Relaxed structures from a DFT study of Ga on As's site at the perfect screw dislocation in GaAs (F-43m)

They can include metastable forms and reference structures, such as a clean host or a free molecule. Learned potentials proposed many of the starting structures, and made any amorphous part.

The defect in the dipole's cell (As287Ga289, charge -1, net moment 1 μB), relaxed in r2SCAN:
576
Lattice="21.2493 -19.6576 2.0034 20.655 19.6576 -2.0062 0 0 16.0337" pbc="T T T"
Ga 30.107 10.232 -0.97
As 27.778 9.459 -0.756
Ga 13.842 6.893 -0.678
As 13.844 9.346 -0.75
As 25.472 6.175 -0.563
Ga 16.156 10.183 -0.597
Ga 23.126 10.259 -0.567
As 16.152 12.638 -0.563
Ga 25.429 13.558 -0.592
As 18.513 6.124 -0.505
Ga 20.825 6.964 -0.487
As 20.812 9.42 -0.529
As 23.114 12.717 -0.506
Ga 18.461 13.477 -0.472
Ga 18.544 3.672 -0.361
As 18.438 15.931 -0.324
Ga 20.737 16.784 -0.293
Ga 40.731 0.401 0.029
As 20.665 19.233 -0.028
Ga 5.788 0.484 0.112
As 25.701 -3.657 0.379
Ga 14.12 -2.953 0.38
Ga 30.021 0.518 0.369
As 5.688 2.924 0.384
Ga 35.971 3.604 0.44
Ga 28.02 -2.812 0.45
As 33.67 2.727 0.62
Ga 8.004 3.698 0.618
As 11.852 -3.881 0.692
As 8.01 6.163 0.731
As 30.406 -6.941 0.829
Ga 11.809 -6.297 0.774
Ga 31.288 6.958 0.911
As 10.337 9.402 0.978
As 31.29 9.417 0.987
As 9.458 -6.969 1.121
Ga 10.331 6.943 1.06
Ga 32.718 -6.146 1.201
As 28.943 6.252 1.22
Ga 12.669 10.172 1.21
As 32.705 -3.673 1.292
As 12.73 2.785 1.329
Ga 28.964 3.826 1.295
Ga 26.618 10.278 1.291
As 15.02 6.091 1.373
Ga 24.308 6.994 1.448
As 17.325 9.38 1.425
As 24.298 9.451 1.421
As 26.616 12.741 1.363
Ga 14.982 13.45 1.431
Ga 7.039 -2.767 1.528
Ga 15.034 3.635 1.52
As 21.995 6.154 1.525
Ga 17.335 6.924 1.476
Ga 19.638 10.217 1.477
As 19.625 12.672 1.527
Ga 21.934 13.513 1.524
As 4.738 -3.64 1.586
Ga 35.03 -2.924 1.589
As 26.671 2.902 1.582
As 10.713 -0.566 1.659
As 19.714 2.851 1.68
Ga 22.019 3.698 1.665
As 21.898 15.966 1.683
As 34.894 -0.478 1.91
Ga 12.947 0.371 1.916
Ga 26.611 0.431 1.902
As 17.503 -0.451 2.021
As 24.34 -0.398 1.984
Ga 2.284 0.438 2.006
Ga 19.797 0.404 1.966
Ga 37.215 0.371 2.011
As 6.958 -0.332 2.095
As 20.01 -16.805 2.297
Ga 22.31 -15.952 2.31
As 22.196 -3.692 2.283
Ga 17.567 -2.902 2.271
Ga 24.5 -2.839 2.317
As 22.285 -13.498 2.445
As 19.92 -6.988 2.44
Ga 22.231 -6.144 2.441
As 15.267 -3.75 2.402
As 37.169 2.814 2.393
Ga 4.534 3.731 2.407
Ga 17.623 -12.745 2.494
Ga 24.596 -12.66 2.516
As 17.618 -10.285 2.544
As 24.594 -10.202 2.544
Ga 19.931 -9.445 2.491
Ga 15.277 -6.203 2.539
As 15.309 -13.585 2.597
As 26.912 -6.903 2.599
As 29.268 -3.622 2.598
Ga 10.611 -2.912 2.612
Ga 26.907 -9.357 2.675
As 9.177 3.013 2.72
Ga 32.479 3.638 2.746
Ga 12.964 -9.474 2.763
As 12.967 -7.024 2.775
Ga 29.244 -6.09 2.774
As 32.476 6.105 2.843
Ga 30.018 0.617 2.926
Ga 30.111 10.251 3.043
Ga 9.076 0.609 3.067
As 11.525 6.108 3.133
As 33.922 -7.038 3.199
Ga 8.288 -6.099 3.189
Ga 11.526 3.642 3.227
Ga 31.573 -2.911 3.348
As 30.129 3.022 3.268
Ga 13.845 6.916 3.336
Ga 27.782 7.014 3.274
As 13.835 9.375 3.267
As 27.782 9.47 3.27
As 8.314 -3.628 3.362
As 25.469 6.186 3.449
Ga 16.154 10.191 3.413
Ga 23.124 10.251 3.442
Ga 25.427 13.547 3.409
As 18.507 6.113 3.504
Ga 20.82 6.956 3.52
As 20.81 9.412 3.479
As 16.144 12.645 3.451
As 23.113 12.707 3.501
Ga 18.454 13.483 3.54
As 36.222 -3.756 3.572
As 16.221 2.812 3.585
Ga 18.534 3.657 3.65
Ga 25.493 3.729 3.566
Ga 38.52 -2.907 3.701
Ga 3.542 -2.834 3.65
As 23.187 2.888 3.689
As 18.423 15.937 3.692
Ga 20.723 16.789 3.722
As 27.903 -0.331 3.893
As 38.457 -0.455 3.951
As 3.389 -0.395 3.992
As 20.954 -0.424 3.994
Ga 16.267 0.373 3.966
Ga 23.231 0.438 3.965
Ga 40.747 0.4 4.004
As 20.64 19.238 3.996
As 13.938 -0.48 4.068
Ga 5.655 0.44 4.076
Ga 33.9 0.362 4.055
As 23.482 -16.771 4.289
Ga 18.823 -16.001 4.332
As 18.732 -3.727 4.289
Ga 21.031 -2.874 4.256
As 31.663 -0.568 4.313
Ga 18.758 -6.181 4.437
As 25.691 -3.639 4.383
Ga 14.077 -2.924 4.388
Ga 27.997 -2.769 4.438
As 5.71 2.907 4.394
As 18.8 -13.543 4.477
As 25.762 -13.473 4.527
Ga 21.111 -12.699 4.458
As 21.103 -10.241 4.497
Ga 23.418 -9.4 4.531
As 16.45 -7.021 4.528
As 23.409 -6.942 4.47
Ga 35.983 3.628 4.462
Ga 14.144 -12.763 4.646
Ga 16.455 -9.476 4.565
Ga 25.725 -6.098 4.557
As 33.68 2.781 4.647
Ga 28.075 -12.653 4.696
As 14.144 -10.309 4.715
As 28.076 -10.202 4.701
As 11.743 -3.659 4.679
Ga 7.998 3.833 4.678
As 30.412 -6.968 4.843
Ga 11.757 -6.145 4.775
As 7.988 6.254 4.754
Ga 30.403 -9.421 4.93
Ga 31.283 6.939 4.911
As 10.339 9.41 4.987
As 31.287 9.402 4.988
As 9.45 -6.942 5.139
Ga 10.335 6.955 5.066
Ga 32.765 -6.296 5.195
As 28.957 6.177 5.24
Ga 12.666 10.183 5.25
As 32.802 -3.882 5.273
Ga 28.956 3.715 5.349
Ga 26.605 10.289 5.301
As 12.723 2.736 5.368
As 15.015 6.074 5.38
As 17.325 9.375 5.431
As 24.294 9.448 5.433
As 26.6 12.741 5.378
Ga 7.059 -2.809 5.502
Ga 15.031 3.61 5.537
As 21.99 6.155 5.535
Ga 17.331 6.917 5.485
Ga 24.302 6.99 5.462
Ga 19.64 10.216 5.483
As 19.63 12.673 5.532
Ga 14.976 13.45 5.454
Ga 21.941 13.517 5.529
As 4.746 -3.656 5.586
Ga 35.072 -2.958 5.594
As 26.643 2.921 5.589
Ga 9.041 0.557 5.673
As 19.714 2.851 5.687
Ga 22.02 3.701 5.672
As 21.911 15.973 5.684
As 35.137 -0.508 5.936
Ga 19.783 0.401 5.948
Ga 26.724 0.476 5.863
As 17.5 -0.46 5.971
As 6.833 -0.388 6.026
As 24.422 -0.382 5.983
Ga 37.378 0.37 6.022
Ga 12.852 0.331 6.132
Ga 2.277 0.436 6.051
As 20.007 -16.81 6.3
Ga 22.307 -15.962 6.312
As 22.198 -3.685 6.295
Ga 17.56 -2.908 6.267
Ga 24.499 -2.827 6.328
As 15.26 -3.759 6.383
As 37.193 2.807 6.396
Ga 4.529 3.728 6.388
As 22.285 -13.506 6.451
Ga 17.627 -12.737 6.506
Ga 24.596 -12.664 6.525
Ga 19.933 -9.44 6.502
As 19.922 -6.984 6.452
Ga 15.275 -6.213 6.534
Ga 22.233 -6.14 6.451
As 15.314 -13.569 6.616
As 17.62 -10.279 6.557
As 24.587 -10.211 6.551
As 26.897 -6.931 6.6
As 29.22 -3.656 6.574
Ga 12.96 -9.481 6.736
Ga 26.906 -9.387 6.677
As 12.958 -7.026 6.721
As 9.171 2.871 6.653
Ga 29.219 -6.112 6.772
Ga 10.608 -3.013 6.826
Ga 32.44 3.634 6.787
As 31.661 -0.603 6.898
As 32.459 6.103 6.855
Ga 30.107 10.235 7.048
As 10.697 -0.587 7.083
As 11.509 6.104 7.137
Ga 8.267 -6.105 7.211
Ga 31.564 -3.03 7.167
Ga 11.481 3.643 7.204
As 33.911 -7.027 7.265
As 30.122 2.877 7.318
Ga 13.841 6.894 7.341
Ga 27.776 7.021 7.257
As 13.842 9.347 7.273
As 27.776 9.468 7.267
As 8.271 -3.648 7.403
Ga 16.156 10.182 7.421
Ga 25.43 13.558 7.427
As 18.514 6.124 7.514
As 25.47 6.18 7.458
Ga 20.826 6.964 7.532
As 20.812 9.42 7.49
Ga 23.127 10.26 7.452
As 16.151 12.636 7.459
As 23.115 12.717 7.513
Ga 18.46 13.477 7.546
As 36.201 -3.758 7.617
As 16.245 2.818 7.602
Ga 25.494 3.722 7.605
Ga 38.502 -2.91 7.725
Ga 3.559 -2.827 7.652
As 23.184 2.886 7.698
Ga 18.545 3.672 7.658
As 18.436 15.93 7.695
Ga 20.734 16.783 7.723
As 27.771 -0.408 7.946
Ga 33.815 0.313 7.876
Ga 23.236 0.435 7.948
As 38.453 -0.463 8.021
As 3.486 -0.383 8.006
As 20.937 -0.419 7.994
Ga 16.43 0.382 7.971
Ga 40.73 0.397 8.042
As 20.66 19.232 7.99
As 14.188 -0.502 8.056
Ga 5.788 0.483 8.129
Ga 29.979 0.552 8.247
As 23.473 -16.77 8.301
Ga 18.834 -15.994 8.342
As 18.72 -3.72 8.296
Ga 21.023 -2.869 8.263
Ga 18.749 -6.176 8.446
As 25.673 -3.667 8.385
Ga 14.122 -2.953 8.398
As 5.688 2.923 8.402
As 18.805 -13.541 8.484
As 25.763 -13.475 8.538
Ga 21.114 -12.701 8.464
As 21.102 -10.246 8.505
Ga 23.414 -9.408 8.54
As 16.438 -7.014 8.538
As 23.401 -6.954 8.479
Ga 27.985 -2.837 8.468
Ga 35.974 3.602 8.458
Ga 16.444 -9.473 8.576
Ga 25.714 -6.119 8.563
As 33.669 2.729 8.631
Ga 8.004 3.698 8.635
Ga 14.129 -12.75 8.659
Ga 28.07 -12.633 8.739
As 14.123 -10.284 8.724
As 28.073 -10.187 8.727
As 11.853 -3.88 8.71
As 8.01 6.163 8.748
As 30.399 -6.956 8.844
Ga 11.81 -6.295 8.79
Ga 30.408 -9.414 8.94
Ga 31.292 6.956 8.926
As 10.335 9.405 8.996
As 31.291 9.415 9.001
As 9.459 -6.966 9.138
Ga 10.33 6.945 9.077
Ga 32.706 -6.143 9.209
As 28.949 6.248 9.236
Ga 12.664 10.187 9.227
As 32.666 -3.674 9.318
As 12.729 2.786 9.347
Ga 28.973 3.82 9.316
Ga 26.618 10.279 9.314
As 15.019 6.093 9.391
As 17.325 9.38 9.444
As 24.298 9.453 9.441
As 26.616 12.741 9.384
Ga 14.975 13.462 9.446
Ga 7.039 -2.766 9.546
Ga 15.034 3.636 9.538
As 21.995 6.154 9.545
Ga 17.335 6.925 9.494
Ga 24.308 6.995 9.47
Ga 19.638 10.219 9.494
As 19.624 12.673 9.545
Ga 21.933 13.514 9.542
As 4.739 -3.64 9.604
Ga 35 -2.915 9.609
As 26.679 2.901 9.598
As 10.713 -0.566 9.677
As 19.716 2.851 9.699
Ga 22.021 3.698 9.686
As 21.897 15.967 9.7
As 34.884 -0.476 9.948
Ga 12.947 0.372 9.934
Ga 26.64 0.431 9.923
As 17.506 -0.452 10.041
As 24.36 -0.399 10.003
Ga 2.281 0.437 10.023
Ga 19.8 0.403 9.989
Ga 37.202 0.364 10.022
As 6.958 -0.331 10.113
As 20.005 -16.81 10.314
Ga 22.305 -15.958 10.326
As 22.194 -3.692 10.3
Ga 17.57 -2.903 10.29
Ga 24.499 -2.842 10.338
As 15.268 -3.75 10.419
As 37.164 2.812 10.414
Ga 4.533 3.731 10.424
As 22.279 -13.505 10.462
Ga 17.621 -12.746 10.512
Ga 24.589 -12.67 10.533
Ga 19.93 -9.446 10.509
As 19.919 -6.989 10.457
Ga 22.229 -6.145 10.459
As 15.307 -13.586 10.613
As 17.617 -10.286 10.561
As 24.582 -10.215 10.56
As 26.886 -6.93 10.613
Ga 15.278 -6.204 10.555
As 29.198 -3.679 10.573
Ga 10.611 -2.912 10.629
Ga 26.893 -9.376 10.691
As 9.177 3.015 10.737
Ga 12.966 -9.475 10.779
As 12.968 -7.025 10.791
Ga 29.21 -6.124 10.782
Ga 30.095 0.559 10.801
Ga 32.484 3.639 10.781
As 32.479 6.107 10.857
Ga 9.076 0.61 11.084
Ga 30.113 10.247 11.059
As 33.913 -7.021 11.216
Ga 8.288 -6.099 11.207
Ga 11.525 3.645 11.245
As 11.524 6.112 11.151
Ga 31.441 -2.817 11.296
As 30.147 2.967 11.268
Ga 27.791 7 11.297
As 13.832 9.384 11.282
As 27.786 9.46 11.289
As 8.314 -3.628 11.38
Ga 13.843 6.923 11.352
Ga 16.152 10.197 11.429
Ga 25.426 13.549 11.427
As 18.507 6.113 11.521
As 25.474 6.182 11.466
Ga 20.82 6.957 11.538
As 20.809 9.413 11.496
Ga 23.123 10.252 11.46
As 16.14 12.652 11.465
As 23.113 12.708 11.518
As 36.211 -3.746 11.588
As 16.221 2.811 11.601
Ga 25.503 3.725 11.586
Ga 18.451 13.488 11.556
Ga 38.51 -2.902 11.715
Ga 3.541 -2.834 11.667
As 23.195 2.885 11.707
Ga 18.533 3.658 11.667
As 18.421 15.942 11.705
Ga 20.721 16.791 11.737
As 27.962 -0.34 11.904
As 38.447 -0.451 11.97
As 3.387 -0.394 12.009
As 20.969 -0.423 12.014
Ga 16.266 0.373 11.983
Ga 23.252 0.435 11.987
Ga 40.737 0.4 12.021
As 20.635 19.24 12.013
As 13.938 -0.481 12.085
Ga 5.653 0.441 12.093
Ga 33.809 0.409 12.092
As 23.48 -16.771 12.306
Ga 18.817 -16.003 12.349
As 18.737 -3.725 12.308
Ga 21.038 -2.873 12.277
As 25.689 -3.643 12.402
Ga 14.077 -2.925 12.405
Ga 27.999 -2.781 12.442
Ga 31.653 -0.593 12.387
As 5.71 2.909 12.411
As 18.799 -13.543 12.494
As 25.762 -13.473 12.544
Ga 21.109 -12.7 12.475
As 21.102 -10.242 12.515
Ga 23.416 -9.401 12.549
As 16.452 -7.019 12.545
As 23.406 -6.944 12.488
Ga 18.76 -6.179 12.456
Ga 35.994 3.657 12.486
Ga 16.456 -9.474 12.583
Ga 25.722 -6.101 12.575
Ga 14.147 -12.761 12.665
Ga 28.076 -12.65 12.714
As 14.145 -10.307 12.732
As 28.077 -10.199 12.718
As 11.744 -3.661 12.696
As 33.703 2.83 12.688
Ga 7.998 3.836 12.696
Ga 11.758 -6.146 12.792
As 7.989 6.258 12.771
Ga 30.404 -9.407 12.946
As 30.412 -6.954 12.854
Ga 31.287 6.935 12.929
As 10.34 9.42 13.004
As 31.288 9.399 13.005
Ga 10.335 6.963 13.083
As 9.45 -6.946 13.155
Ga 32.762 -6.241 13.209
As 32.785 -3.822 13.253
As 28.971 6.142 13.254
Ga 12.666 10.198 13.265
Ga 26.607 10.286 13.316
As 12.722 2.736 13.384
Ga 28.982 3.665 13.374
As 15.014 6.075 13.394
As 17.324 9.377 13.446
As 24.294 9.446 13.448
As 26.6 12.739 13.393
Ga 7.059 -2.809 13.519
Ga 17.33 6.919 13.5
Ga 24.304 6.988 13.477
Ga 19.638 10.218 13.499
As 19.628 12.675 13.547
Ga 14.975 13.462 13.467
Ga 21.94 13.519 13.545
As 4.745 -3.655 13.603
Ga 35.054 -2.927 13.604
As 26.655 2.912 13.606
Ga 15.031 3.611 13.552
As 21.99 6.155 13.55
Ga 9.04 0.557 13.69
As 19.715 2.851 13.703
Ga 22.021 3.7 13.687
As 21.91 15.975 13.699
As 35.121 -0.479 13.948
Ga 26.771 0.469 13.879
As 17.501 -0.46 13.986
As 6.833 -0.388 14.043
As 24.454 -0.383 14.004
Ga 19.785 0.401 13.962
Ga 37.362 0.374 14.045
Ga 12.851 0.331 14.148
Ga 2.274 0.439 14.068
As 20.004 -16.809 14.316
Ga 22.305 -15.961 14.328
As 22.209 -3.681 14.317
Ga 17.56 -2.908 14.284
As 15.261 -3.76 14.4
Ga 24.514 -2.826 14.352
As 37.197 2.814 14.415
Ga 4.529 3.731 14.405
As 22.286 -13.505 14.468
Ga 17.636 -12.721 14.524
Ga 24.596 -12.662 14.541
Ga 19.939 -9.432 14.52
As 19.927 -6.977 14.471
Ga 22.239 -6.136 14.471
As 15.328 -13.546 14.637
As 17.627 -10.266 14.575
As 24.589 -10.208 14.568
As 26.902 -6.926 14.617
Ga 15.275 -6.213 14.551
As 29.239 -3.643 14.586
Ga 26.908 -9.382 14.693
As 12.958 -7.026 14.738
As 9.172 2.871 14.669
Ga 12.96 -9.482 14.753
Ga 29.223 -6.095 14.784
Ga 10.608 -3.014 14.842
Ga 32.441 3.645 14.814
As 32.461 6.112 14.88
As 31.632 -0.563 14.959
As 10.696 -0.588 15.099
Ga 8.267 -6.107 15.227
Ga 31.584 -2.971 15.185
Ga 11.481 3.643 15.219
As 11.509 6.105 15.152
As 33.91 -7.009 15.276
Ga 27.782 7.008 15.264
As 8.27 -3.65 15.419
As 30.135 2.848 15.37
As 36.208 -3.744 15.617
As 16.244 2.818 15.616
Ga 25.495 3.717 15.619
Ga 38.507 -2.904 15.74
Ga 3.558 -2.825 15.668
As 23.184 2.885 15.711
Ga 33.765 0.301 15.89
As 38.453 -0.457 16.04
As 3.486 -0.381 16.021
As 20.938 -0.419 16.005
As 27.799 -0.39 15.993
Ga 16.429 0.381 15.985
Ga 23.238 0.434 15.956
As 14.187 -0.503 16.071
As 23.473 -16.767 16.317
As 18.721 -3.719 16.313
Ga 21.024 -2.868 16.28
Ga 18.835 -15.989 16.361
As 18.81 -13.535 16.501
Ga 21.118 -12.696 16.482
As 21.108 -10.241 16.522
As 23.411 -6.947 16.497
Ga 18.75 -6.174 16.463
As 25.765 -13.471 16.555
Ga 16.446 -9.469 16.593
Ga 23.421 -9.401 16.558
As 16.438 -7.011 16.556
Ga 25.726 -6.109 16.581
Ga 14.131 -12.743 16.679
As 14.124 -10.279 16.743
As 28.077 -10.18 16.743
Ga 28.072 -12.628 16.757
Ga 30.41 -9.403 16.959
